Relaxed crystal structures

NaMgP (P63mc), relaxed in r2SCAN:
{"group": "P6_3mc", "cell": {"a": 4.409, "c": 6.984}, "sites": [["Na", "2a", 0, 0, 0.21], ["Mg", "2b", "1/3", "2/3", 0.4249], ["P", "2b", "1/3", "2/3", 0.0229]]}

Na2MgCdP2 (P3m1), relaxed in r2SCAN:
{"group": "P3m1", "cell": {"a": 4.427, "c": 7.085}, "sites": [["Na", "1a", 0, 0, 0.185], ["Na", "1a", 0, 0, 0.6899], ["Mg", "1b", "1/3", "2/3", 0.4036], ["Cd", "1c", "2/3", "1/3", 0.9001], ["P", "1b", "1/3", "2/3", 0.0113], ["P", "1c", "2/3", "1/3", 0.4973]]}

NaLiBaMgP2 (Pmc21), relaxed in r2SCAN:
{"group": "Pmc2_1", "cell": {"a": 4.368, "b": 8.355, "c": 7.5}, "sites": [["Ba", "2a", 0, 0.0638, 0.25], ["Na", "2b", 0.5, 0.4227, 0.2225], ["Mg", "2a", 0, 0.3529, 0.8747], ["Li", "2b", 0.5, 0.7499, 1.1149], ["P", "2a", 0, 0.637, 0.0224], ["P", "2b", 0.5, 0.1767, -0.0518]]}

KLiBaMgP2 (Pmma), relaxed in r2SCAN:
{"group": "Pmma", "cell": {"a": 9.212, "b": 4.428, "c": 7.659}, "sites": [["K", "2a", 0, 0, 0], ["Li", "2e", 0.25, 0, 0.3164], ["Ba", "2d", 0, 0.5, 0.5], ["Mg", "2f", 0.25, 0.5, 0.8575], ["P", "2e", 0.25, 0, 0.6682], ["P", "2f", 0.25, 0.5, 0.1805]]}

Na2MgZnP2 (Pna21), relaxed in r2SCAN:
{"group": "Pna2_1", "cell": {"a": 7.349, "b": 8.538, "c": 7.222}, "sites": [["Na", "4a", 0.7447, 0.0498, 0.2], ["Na", "4a", 0.7599, 0.6731, 0.2061], ["Mg", "4a", 0.0928, 0.1279, 0.3536], ["Zn", "4a", 0.0951, 0.6301, 0.5507], ["P", "4a", 0.0733, 0.1235, -0.0094], ["P", "4a", 0.0649, 0.6095, -0.0851]]}

Na2MgZnP2 (P-6m2), relaxed in r2SCAN:
{"group": "P-6m2", "cell": {"a": 4.163, "c": 8.353}, "sites": [["Na", "2g", 0, 0, 0.2534], ["Mg", "1c", "1/3", "2/3", 0], ["Zn", "1f", "2/3", "1/3", 0.5], ["P", "1d", "1/3", "2/3", 0.5], ["P", "1e", "2/3", "1/3", 0]]}

NaLiCaMgP2 (P3m1), relaxed in r2SCAN:
{"group": "P3m1", "cell": {"a": 4.335, "c": 7.077}, "sites": [["Na", "1a", 0, 0, 0.243], ["Ca", "1a", 0, 0, 0.7885], ["Mg", "1b", "1/3", "2/3", 0.4314], ["Li", "1c", "2/3", "1/3", 0.0891], ["P", "1b", "1/3", "2/3", 0.0407], ["P", "1c", "2/3", "1/3", 0.5282]]}

Li2CaMgP2 (P3m1), relaxed in SCAN:
{"group": "P3m1", "cell": {"a": 4.217, "c": 6.967}, "sites": [["Li", "1a", 0, 0, 0.212], ["Ca", "1a", 0, 0, 0.7805], ["Mg", "1b", "1/3", "2/3", 0.4178], ["Li", "1c", "2/3", "1/3", 0.1206], ["P", "1b", "1/3", "2/3", 0.0461], ["P", "1c", "2/3", "1/3", 0.5242]]}

Li2MgHgP2 (I-42d), relaxed in r2SCAN:
{"group": "I-42d", "cell": {"a": 6.042, "c": 12.108}, "sites": [["Mg", "4a", 0, 0, 0], ["Hg", "4b", 0, 0, 0.5], ["Li", "8c", 0, 0, 0.2588], ["P", "8d", 0.2369, 0.25, 0.125]]}

Li8Mg4Hg3CdP8 (P-4), relaxed in r2SCAN:
{"group": "P-4", "cell": {"a": 6.042, "c": 12.094}, "sites": [["Cd", "1a", 0, 0, 0], ["Hg", "1d", 0.5, 0.5, 0.5], ["Hg", "2g", 0, 0.5, 0.2499], ["Mg", "1b", 0, 0, 0.5], ["Mg", "1c", 0.5, 0.5, 0], ["Mg", "2g", 0, 0.5, 0.7505], ["Li", "2e", 0, 0, 0.2436], ["Li", "2f", 0.5, 0.5, 0.2568], ["Li", "2g", 0, 0.5, 0.0089], ["Li", "2g", 0, 0.5, 0.4912], ["P", "4h", 0.2615, 0.2482, 0.1242], ["P", "4h", 0.7628, 0.7498, 0.6251]]}

Li8Mg4Hg3ZnP8 (P-4), relaxed in r2SCAN:
{"group": "P-4", "cell": {"a": 5.996, "c": 12.004}, "sites": [["Zn", "1a", 0, 0, 0], ["Hg", "1d", 0.5, 0.5, 0.5], ["Hg", "2g", 0, 0.5, 0.2462], ["Mg", "1b", 0, 0, 0.5], ["Mg", "1c", 0.5, 0.5, 0], ["Mg", "2g", 0, 0.5, 0.7538], ["Li", "2e", 0, 0, 0.2408], ["Li", "2f", 0.5, 0.5, 0.2549], ["Li", "2g", 0, 0.5, 0.008], ["Li", "2g", 0, 0.5, 0.4908], ["P", "4h", 0.2511, 0.2381, 0.1178], ["P", "4h", 0.7624, 0.7491, 0.6267]]}

Li8Mg4Hg3ZnP8 (P-4m2), relaxed in r2SCAN:
{"group": "P-4m2", "cell": {"a": 8.49, "c": 5.982}, "sites": [["Zn", "1a", 0, 0, 0], ["Hg", "1b", 0.5, 0.5, 0], ["Hg", "2g", 0, 0.5, 0.0031], ["Mg", "4i", 0.2465, 0.2465, 0.5], ["Li", "4h", 0.2501, 0.2501, 0], ["Li", "1d", 0, 0, 0.5], ["Li", "1c", 0.5, 0.5, 0.5], ["Li", "2g", 0, 0.5, 0.5153], ["P", "4j", 0.2382, 0, 0.2459], ["P", "4k", 0.2489, 0.5, 0.2645]]}

Li8Mg4Hg3ZnP8 (Pm), relaxed in r2SCAN:
{"group": "Pm", "cell": {"a": 6.787, "b": 8.252, "c": 7.598, "beta": 90.11}, "sites": [["Li", "1a", 0.228, 0, 0], ["Li", "1b", 0.2476, 0.5, -0.0049], ["Li", "1a", 0.7549, 0, 0.2118], ["Li", "1b", 0.7688, 0.5, 0.2036], ["Li", "2c", 0.7799, 0.2408, 0.513], ["Li", "2c", 0.2538, 0.2446, 0.6951], ["Mg", "1a", 0.602, 0, 0.7767], ["Mg", "1b", 0.608, 0.5, 0.7747], ["Mg", "2c", 0.4094, 0.2501, 0.2752], ["Zn", "1a", 0.1301, 0, 0.4259], ["Hg", "1b", 0.1248, 0.5, 0.4285], ["Hg", "2c", 0.8964, 0.2454, 0.9365], ["P", "1a", 0.4918, 0, 0.4569], ["P", "1b", 0.5214, 0.5, 0.4501], ["P", "1a", 0.9901, 0, 0.725], ["P", "1b", 0.9957, 0.5, 0.7509], ["P", "2c", 0.4966, 0.2501, 0.9512], ["P", "2c", 0.0206, 0.2348, 0.2585]]}
